Relaxed structures from a DFT study of CF2 adsorbed on Si0.5Ge0.5(100)-(2×1), with one H on each dimer atom

They can include metastable forms and reference structures, such as a clean host or a free molecule. Learned potentials proposed many of the starting structures, and made any amorphous part.

A slab (CF2Ge28H24Si28), relaxed in r2SCAN+rVV10 with the first 32 atoms held:
83
Lattice="11.0667 0 0 0 11.0667 0 0 0 28" pbc="T T F"
H 3.598 0.842 5.015
H 9.121 0.841 5.006
H 4.704 1.916 5.021
H 10.257 1.954 5.036
H 0.807 3.582 5.037
H 6.372 3.599 5.017
H 1.93 4.685 5.029
H 7.483 4.721 5.046
H 9.133 6.326 5.044
H 3.584 6.371 5
H 4.724 7.489 5.036
H 10.237 7.505 5.044
H 0.831 9.102 5.049
H 6.342 9.119 5.042
H 1.928 10.234 5.017
H 7.467 10.225 5.018
Ge 2.767 0 5.959
Ge 8.3 0 5.959
Si 0 2.767 5.959
Ge 5.533 2.767 5.959
Ge 2.767 5.533 5.959
Si 8.3 5.533 5.959
Si 0 8.3 5.959
Si 5.533 8.3 5.959
Si 1.383 1.383 7.343
Ge 6.917 1.383 7.343
Si 4.15 4.15 7.343
Ge 9.683 4.15 7.343
Si 1.383 6.917 7.343
Si 6.917 6.917 7.343
Ge 4.15 9.683 7.343
Ge 9.683 9.683 7.343
Si 2.727 2.806 8.675
Si 0.052 5.512 8.702
Ge 5.534 5.532 8.721
Ge 2.754 8.276 8.741
Si 8.258 8.305 8.688
Si 5.549 11.049 8.715
Ge 11.062 0.046 8.76
Ge 8.33 2.741 8.787
Ge 4.121 1.386 9.989
Ge 9.666 6.9 9.981
Si 1.371 4.127 10.135
Si 6.931 4.161 10.063
Si 1.394 9.701 10.051
Si 9.711 1.399 10.23
Ge 4.163 6.916 10.221
Ge 6.906 9.67 10.17
Si 2.766 11.055 11.349
Ge 5.536 2.775 11.379
Si 8.282 5.545 11.351
Ge 11.052 8.325 11.359
Si 0.036 2.764 11.575
Ge 2.733 5.488 11.62
Si 5.537 8.306 11.636
Ge 8.337 11.063 11.643
Si 1.454 1.284 12.813
Ge 9.635 4.239 12.843
Si 6.991 6.839 12.836
Si 4.08 9.775 12.828
Ge 1.286 6.987 12.923
Si 9.781 9.607 12.91
Ge 6.827 1.439 12.955
Ge 4.227 4.075 12.967
Si 4.984 0.448 14.116
Ge 3.249 2.168 14.147
Si 6.074 5.086 14.117
Si 10.525 6.051 14.127
Ge 8.798 7.781 14.116
Ge 2.266 8.877 14.117
Si 0.51 10.59 14.066
Ge 7.784 3.335 14.165
H 5.746 5.537 15.501
H 10.863 5.651 15.525
H 8.372 8.149 15.545
H 0.168 11.005 15.46
H 5.319 11.061 15.496
H 2.784 2.493 15.577
H 8.235 3.013 15.601
H 2.667 8.538 15.563
C 5.51 2.768 16.628
F 6.108 1.941 17.44
F 4.888 3.608 17.408

A slab (CF2Ge28H24Si28), relaxed in r2SCAN+rVV10 with the first 32 atoms held:
83
Lattice="11.0667 0 0 0 11.0667 0 0 0 28" pbc="T T F"
H 3.598 0.842 5.015
H 9.121 0.841 5.006
H 4.704 1.916 5.021
H 10.257 1.954 5.036
H 0.807 3.582 5.037
H 6.372 3.599 5.017
H 1.93 4.685 5.029
H 7.483 4.721 5.046
H 9.133 6.326 5.044
H 3.584 6.371 5
H 4.724 7.489 5.036
H 10.237 7.505 5.044
H 0.831 9.102 5.049
H 6.342 9.119 5.042
H 1.928 10.234 5.017
H 7.467 10.225 5.018
Ge 2.767 0 5.959
Ge 8.3 0 5.959
Si 0 2.767 5.959
Ge 5.533 2.767 5.959
Ge 2.767 5.533 5.959
Si 8.3 5.533 5.959
Si 0 8.3 5.959
Si 5.533 8.3 5.959
Si 1.383 1.383 7.343
Ge 6.917 1.383 7.343
Si 4.15 4.15 7.343
Ge 9.683 4.15 7.343
Si 1.383 6.917 7.343
Si 6.917 6.917 7.343
Ge 4.15 9.683 7.343
Ge 9.683 9.683 7.343
Si 2.725 2.808 8.675
Si 0.052 5.513 8.703
Ge 5.532 5.533 8.721
Ge 2.753 8.276 8.742
Si 8.259 8.302 8.688
Si 5.549 11.048 8.714
Ge 11.065 0.044 8.76
Ge 8.331 2.741 8.786
Ge 4.119 1.387 9.985
Ge 9.669 6.901 9.987
Si 1.373 4.133 10.138
Si 6.93 4.162 10.06
Si 1.394 9.698 10.056
Si 9.717 1.401 10.226
Ge 4.156 6.913 10.224
Ge 6.904 9.664 10.167
Si 2.768 11.056 11.35
Ge 5.529 2.781 11.371
Si 8.28 5.543 11.351
Ge 11.059 8.318 11.37
Si 0.041 2.769 11.575
Ge 2.729 5.492 11.636
Si 5.532 8.3 11.635
Ge 8.341 11.059 11.624
Si 1.461 1.29 12.814
Ge 9.635 4.24 12.843
Si 6.987 6.836 12.835
Si 4.079 9.772 12.83
Ge 6.832 1.434 12.921
Si 9.777 9.612 12.902
Ge 4.224 4.078 12.975
Ge 1.288 6.984 12.956
Si 5.006 0.444 14.1
Ge 3.268 2.155 14.144
Ge 7.79 3.312 14.148
Si 6.088 5.066 14.111
Si 10.5 6.061 14.133
Ge 8.784 7.795 14.109
Ge 2.255 8.898 14.123
Si 0.499 10.604 14.061
H 5.356 0.028 15.49
H 5.791 5.474 15.514
H 10.788 5.668 15.541
H 8.357 8.163 15.539
H 0.156 11.017 15.455
H 2.845 2.446 15.591
H 8.199 2.973 15.592
H 2.649 8.604 15.578
C 2.712 5.498 15.799
F 2.001 4.776 16.621
F 3.458 6.236 16.575

A slab (CF2Ge28H24Si28), relaxed in r2SCAN+rVV10 with the first 32 atoms held:
83
Lattice="11.0667 0 0 0 11.0667 0 0 0 28" pbc="T T F"
H 3.598 0.842 5.015
H 9.121 0.841 5.006
H 4.704 1.916 5.021
H 10.257 1.954 5.036
H 0.807 3.582 5.037
H 6.372 3.599 5.017
H 1.93 4.685 5.029
H 7.483 4.721 5.046
H 9.133 6.326 5.044
H 3.584 6.371 5
H 4.724 7.489 5.036
H 10.237 7.505 5.044
H 0.831 9.102 5.049
H 6.342 9.119 5.042
H 1.928 10.234 5.017
H 7.467 10.225 5.018
Ge 2.767 0 5.959
Ge 8.3 0 5.959
Si 0 2.767 5.959
Ge 5.533 2.767 5.959
Ge 2.767 5.533 5.959
Si 8.3 5.533 5.959
Si 0 8.3 5.959
Si 5.533 8.3 5.959
Si 1.383 1.383 7.343
Ge 6.917 1.383 7.343
Si 4.15 4.15 7.343
Ge 9.683 4.15 7.343
Si 1.383 6.917 7.343
Si 6.917 6.917 7.343
Ge 4.15 9.683 7.343
Ge 9.683 9.683 7.343
Si 2.725 2.808 8.675
Si 0.05 5.514 8.703
Ge 5.532 5.534 8.72
Ge 2.752 8.278 8.742
Si 8.259 8.303 8.689
Si 5.552 11.046 8.714
Ge 11.064 0.044 8.761
Ge 8.333 2.738 8.786
Ge 4.12 1.383 9.981
Ge 9.667 6.903 9.99
Si 1.367 4.131 10.135
Si 6.932 4.162 10.055
Si 1.393 9.7 10.059
Si 9.715 1.395 10.23
Ge 4.161 6.92 10.221
Ge 6.908 9.666 10.171
Ge 5.536 2.775 11.361
Si 8.279 5.541 11.351
Ge 11.052 8.326 11.375
Si 2.772 11.056 11.351
Si 0.037 2.764 11.574
Ge 2.726 5.496 11.619
Si 5.537 8.306 11.639
Ge 8.343 11.055 11.642
Si 1.46 1.287 12.811
Ge 9.632 4.236 12.841
Si 6.986 6.833 12.836
Si 4.082 9.775 12.836
Ge 6.828 1.438 12.931
Ge 4.226 4.075 12.943
Ge 1.287 6.99 12.943
Si 9.783 9.61 12.932
Si 4.993 0.458 14.107
Ge 3.256 2.177 14.138
Si 6.066 5.074 14.108
Si 10.523 6.038 14.135
Ge 8.797 7.769 14.121
Ge 2.268 8.885 14.134
Si 0.519 10.603 14.077
Ge 7.779 3.324 14.154
H 5.343 0.045 15.498
H 5.724 5.489 15.501
H 10.851 5.605 15.522
H 8.327 8.117 15.546
H 0.191 11.063 15.456
H 2.826 2.518 15.575
H 8.189 2.986 15.597
H 2.689 8.553 15.575
C 10.811 8.398 16.74
F 10.258 9.375 17.404
F 10.927 7.432 17.609
